Relaxed crystal structures

LiAgSn2Te3 (R3m), relaxed in r2SCAN+rVV10:
{"group": "R3m", "cell": {"a": 4.54, "c": 33.397}, "sites": [["Te", "3a", 0, 0, 0], ["Sn", "3a", 0, 0, 0.3861], ["Sn", "3a", 0, 0, 0.6124], ["Te", "3a", 0, 0, 0.7742], ["Te", "3a", 0, 0, 0.2245], ["Ag", "3a", 0, 0, 0.1404], ["Li", "3a", 0, 0, 0.858]]}

SrAg2Sn2Te4 (R-3m), relaxed in r2SCAN+rVV10:
{"group": "R-3m", "cell": {"a": 4.574, "c": 45.572}, "sites": [["Sr", "3a", 0, 0, 0], ["Te", "6c", 0, 0, 0.2894], ["Sn", "6c", 0, 0, 0.4169], ["Te", "6c", 0, 0, 0.1223], ["Ag", "6c", 0, 0, 0.1844]]}

NaAgSn2Te3 (R3m), relaxed in r2SCAN+rVV10:
{"group": "R3m", "cell": {"a": 4.613, "c": 33.931}, "sites": [["Te", "3a", 0, 0, 0], ["Sn", "3a", 0, 0, 0.3834], ["Sn", "3a", 0, 0, 0.613], ["Te", "3a", 0, 0, 0.7707], ["Te", "3a", 0, 0, 0.228], ["Ag", "3a", 0, 0, 0.136], ["Na", "3a", 0, 0, 0.8573]]}

Ca2Ag2Sn2Te5 (P-3m1), relaxed in r2SCAN+rVV10:
{"group": "P-3m1", "cell": {"a": 4.519, "c": 18.581}, "sites": [["Te", "1a", 0, 0, 0], ["Sn", "2d", "2/3", "1/3", 0.0974], ["Te", "2d", "1/3", "2/3", 0.1974], ["Ca", "2c", 0, 0, 0.2961], ["Te", "2d", "2/3", "1/3", 0.3908], ["Ag", "2d", "2/3", "1/3", 0.5434]]}

AgCu2VTe4 (P-42m), relaxed in r2SCAN+rVV10:
{"group": "P-42m", "cell": {"a": 5.874, "c": 6.249}, "sites": [["V", "1a", 0, 0, 0], ["Cu", "2e", 0.5, 0, 0], ["Ag", "1c", 0, 0, 0.5], ["Te", "4n", 0.2578, 0.2578, 0.2318]]}

LiAgGe2Te3 (R3m), relaxed in r2SCAN+rVV10:
{"group": "R3m", "cell": {"a": 4.346, "c": 32.127}, "sites": [["Te", "3a", 0, 0, 0], ["Ge", "3a", 0, 0, 0.3835], ["Ge", "3a", 0, 0, 0.6148], ["Te", "3a", 0, 0, 0.7691], ["Te", "3a", 0, 0, 0.2298], ["Ag", "3a", 0, 0, 0.1432], ["Li", "3a", 0, 0, 0.8574]]}

LiAgGe2Te3 (Cm), relaxed in r2SCAN:
{"group": "Cm", "cell": {"a": 7.873, "b": 4.37, "c": 11.059, "beta": 104.73}, "sites": [["Te", "2a", 0, 0, 0], ["Ge", "2a", 0.4316, 0, 0.1517], ["Ge", "2a", 0.6587, 0, 0.8437], ["Te", "2a", 0.7684, 0, 0.3119], ["Te", "2a", 0.2153, 0, 0.686], ["Ag", "2a", 0.1497, 0, 0.4245], ["Li", "2a", 0.8591, 0, 0.5766]]}
